Relaxed surfaces of CsAu4 (Fmmm)

Miller indices refer to the conventional cell with roughly a = 5.5 Å, b = 9.6 Å, c = 12.1 Å. A slab's termination, or an adsorbate's site, needn't be the most stable one. Unless it was free, the lattice is the bulk crystal's, which may come from another functional.

A (001) slab (24 Au and 6 Cs atoms), relaxed in r2SCAN+rVV10 with the first 12 atoms held:
30
Lattice="5.4661 0 0 -0.0433 9.4425 0 0 0 35.0945" pbc="T T F"
Cs 1.356 2.361 14.428
Cs 4.067 7.082 14.428
Au 0 0 17.361
Au 2.711 4.721 17.361
Au 2.733 0 17.547
Au 4.089 2.361 17.547
Au -0.022 4.721 17.547
Au 1.334 7.082 17.547
Au 1.356 2.361 17.734
Au 4.067 7.082 17.734
Cs 0 0 20.666
Cs 2.711 4.721 20.666
Cs 5.463 0.002 8.566
Au 1.352 2.355 11.128
Au 2.709 4.723 11.146
Au 4.066 7.09 11.128
Au 5.442 4.723 11.189
Au 4.089 2.361 11.31
Au 1.329 7.084 11.31
Au 2.731 0.001 11.391
Au 5.464 0.001 11.734
Au 4.069 7.081 23.36
Au 1.336 7.081 23.704
Au -0.022 4.721 23.784
Au 2.694 9.44 23.785
Au 1.358 2.359 23.949
Au 4.091 2.359 23.905
Au 2.715 4.727 23.967
Au -0.042 9.434 23.967
Cs 4.07 7.08 26.529

A (001) slab (12 Au and 3 Cs atoms), relaxed in r2SCAN+rVV10 with the first 5 atoms held:
15
Lattice="5.4661 0 0 2.7547 4.7212 0 0 0 32.1618" pbc="T T F"
Au 4.11 2.361 14.428
Au 2.733 0 14.615
Au 1.377 2.361 14.615
Au 0 0 14.801
Cs 4.11 2.361 17.734
Au 0 0 8.243
Au 2.733 0 8.42
Au 1.377 2.361 8.42
Au 4.11 2.361 8.419
Cs 0 0 11.514
Au 0 0 20.494
Au 2.733 0 20.855
Au 1.377 2.361 20.855
Au 4.11 2.361 21.069
Cs 0 0 23.653

A (113) slab (20 Au and 5 Cs atoms), relaxed in r2SCAN+rVV10 with the first 9 atoms held:
25
Lattice="5.4661 0 0 -1.399 9.4375 0 0 0 30.4232" pbc="T T F"
Au 4.067 7.253 12.731
Au 1.334 7.376 12.871
Au -0.022 5.604 14.431
Au 2.711 5.728 14.571
Cs 0 0 15.212
Au 1.356 3.71 15.852
Au 4.089 3.833 15.992
Au 2.733 2.062 17.552
Au 0 2.185 17.692
Au 1.391 3.628 8.746
Au 4.111 3.636 8.716
Cs 0.132 6.968 8.972
Au 2.741 1.39 9.638
Au 0.005 1.502 9.785
Au 2.703 9.089 11.249
Au -0.029 9.223 11.401
Cs 3.121 3.411 12.236
Cs 0.946 6.027 18.188
Au 4.096 0.214 19.022
Au 1.364 0.349 19.174
Au 4.062 7.935 20.638
Au 1.326 8.047 20.785
Cs 3.935 2.47 21.451
Au -0.043 5.802 21.707
Au 2.677 5.81 21.677
